Relaxed structures: Pm-3m ThRh3(100) on P63/mmc Ru(10-10)

2 cells of ThRh3(100) on 3 of Ru(10-10), with [010] along [0001]; the film is strained by +4.2% and −1.1% in the plane and −1.3% along its normal. The learned potential PET-MAD placed the film on the substrate, for up to three pairs of terminations. DFT then relaxed up to 6 Å on each side of the interface, with the rest of the substrate held and the rest of the film rigid, and the same atoms of each slab alone.

The interface (18 Rh, 30 Ru and 6 Th atoms), relaxed in r2SCAN+rVV10:
54
Lattice="0 4.2669 0 -8.0975 0 0 0 0 35.84" pbc="T T F"
Ru -8.097 3.196 7.04
Ru -5.397 3.196 7.04
Ru -2.698 3.196 7.04
Ru -6.746 1.063 7.701
Ru -4.047 1.063 7.701
Ru -1.348 1.063 7.701
Ru -6.749 3.199 9.225
Ru -4.05 3.199 9.225
Ru -1.35 3.199 9.225
Ru -5.399 1.065 9.995
Ru -2.699 1.065 9.995
Ru 0 1.065 9.995
Ru -5.399 3.2 11.579
Ru -2.7 3.2 11.579
Ru -0.001 3.2 11.579
Ru -6.748 1.066 12.331
Ru -4.05 1.066 12.344
Ru -1.35 1.066 12.344
Ru -6.748 3.199 13.897
Ru -4.046 3.199 13.907
Ru -1.353 3.199 13.907
Ru -8.087 1.066 14.691
Ru -5.409 1.066 14.691
Ru -2.699 1.066 14.696
Ru -8.085 3.199 16.209
Ru -5.41 3.199 16.209
Ru -2.699 3.199 16.226
Ru -6.748 1.066 17.012
Ru -4.091 1.065 16.957
Ru -1.307 1.065 16.956
Rh -6.747 3.199 18.546
Rh -4.124 3.199 18.549
Rh -1.273 3.199 18.548
Rh -2.698 1.065 19.135
Th -4.881 1.064 20.684
Th -0.508 1.064 20.68
Rh -2.694 3.198 20.886
Rh -6.743 3.198 21.069
Rh -2.694 1.065 22.684
Rh -6.744 1.065 22.827
Rh -4.668 3.198 22.764
Rh -0.72 3.198 22.763
Th -4.72 1.065 24.779
Th -0.671 1.065 24.779
Rh -6.742 3.198 24.77
Rh -2.693 3.198 24.77
Rh -6.741 1.06 26.821
Rh -2.692 1.06 26.821
Rh -4.716 3.199 26.818
Rh -0.667 3.199 26.818
Rh -6.738 3.19 28.646
Rh -2.69 3.19 28.646
Th -4.716 1.065 28.817
Th -0.668 1.065 28.817

The strained slab of Pm-3m ThRh3(100) alone (18 Rh and 6 Th atoms), relaxed in r2SCAN+rVV10:
24
Lattice="0 4.2669 0 -8.0975 0 0 0 0 24" pbc="T T F"
Rh -4.17 3.189 6.861
Rh -1.212 3.189 6.86
Rh -2.691 1.055 7.035
Rh -6.74 3.192 7.275
Th -4.758 1.063 8.874
Th -0.621 1.063 8.873
Rh -2.689 3.199 9.116
Rh -6.738 3.197 9.674
Rh -2.69 1.065 10.977
Rh -6.739 1.064 11.106
Rh -4.588 3.198 11.056
Rh -0.791 3.198 11.055
Th -4.715 1.065 13.063
Th -0.666 1.065 13.063
Rh -6.737 3.198 13.054
Rh -2.688 3.198 13.054
Rh -6.736 1.06 15.105
Rh -2.687 1.06 15.105
Rh -4.711 3.199 15.102
Rh -0.662 3.199 15.102
Rh -6.733 3.19 16.93
Rh -2.685 3.19 16.93
Th -4.712 1.065 17.101
Th -0.663 1.065 17.101

The interface (18 Rh, 30 Ru and 6 Th atoms), relaxed in r2SCAN+rVV10:
54
Lattice="0 4.2669 0 -8.0975 0 0 0 0 35.84" pbc="T T F"
Ru -8.097 3.196 6.913
Ru -5.397 3.196 6.913
Ru -2.698 3.196 6.913
Ru -6.746 1.063 7.575
Ru -4.047 1.063 7.575
Ru -1.348 1.063 7.575
Ru -6.749 3.199 9.099
Ru -4.05 3.199 9.099
Ru -1.35 3.199 9.099
Ru -5.399 1.065 9.868
Ru -2.699 1.065 9.868
Ru 0 1.065 9.868
Ru -5.399 3.2 11.453
Ru -2.7 3.2 11.453
Ru -0.001 3.2 11.453
Ru -6.751 1.066 12.214
Ru -4.048 1.066 12.214
Ru -1.35 1.066 12.231
Ru -6.754 3.2 13.777
Ru -4.044 3.2 13.777
Ru -1.35 3.2 13.813
Ru -5.399 1.067 14.528
Ru -8.09 1.067 14.558
Ru -2.708 1.067 14.558
Ru -8.076 3.201 16.091
Ru -5.399 3.2 16.052
Ru -2.723 3.201 16.091
Ru -6.774 1.066 16.871
Ru -4.025 1.067 16.871
Ru -1.351 1.068 16.87
Th -5.399 3.205 18.991
Th -1.35 3.206 19.003
Rh -7.44 1.073 19.235
Rh -3.358 1.073 19.235
Rh -5.399 1.073 21.01
Rh -7.422 3.207 21.032
Rh -3.377 3.207 21.032
Rh -1.351 1.075 21.066
Rh -7.419 1.074 23.089
Rh -3.38 1.074 23.088
Th -5.399 3.208 23.058
Th -1.35 3.208 23.067
Rh -5.399 1.078 25.073
Rh -1.35 1.078 25.073
Rh -7.423 3.207 25.061
Rh -3.375 3.207 25.061
Rh -7.423 1.077 27.037
Rh -3.374 1.077 27.037
Th -5.396 3.215 27.113
Th -1.347 3.215 27.113
Rh -5.405 1.073 28.919
Rh -1.356 1.073 28.919
Rh -7.417 3.18 28.924
Rh -3.368 3.18 28.924

The strained slab of Pm-3m ThRh3(100) alone (18 Rh and 6 Th atoms), relaxed in r2SCAN+rVV10:
24
Lattice="0 4.2669 0 -8.0975 0 0 0 0 23.04" pbc="T T F"
Th -5.402 3.219 6.584
Th -1.353 3.219 6.584
Rh -7.425 1.081 6.771
Rh -3.376 1.081 6.771
Rh -5.401 1.085 8.574
Rh -1.352 1.085 8.574
Rh -7.426 3.216 8.562
Rh -3.377 3.216 8.562
Rh -7.426 1.085 10.635
Rh -3.377 1.085 10.635
Th -5.402 3.219 10.606
Th -1.353 3.219 10.606
Rh -5.402 1.088 12.609
Rh -1.353 1.088 12.609
Rh -7.426 3.217 12.598
Rh -3.377 3.217 12.598
Rh -7.426 1.087 14.573
Rh -3.377 1.087 14.573
Th -5.399 3.225 14.65
Th -1.35 3.225 14.65
Rh -5.407 1.083 16.456
Rh -1.359 1.083 16.456
Rh -7.42 3.19 16.461
Rh -3.371 3.19 16.461
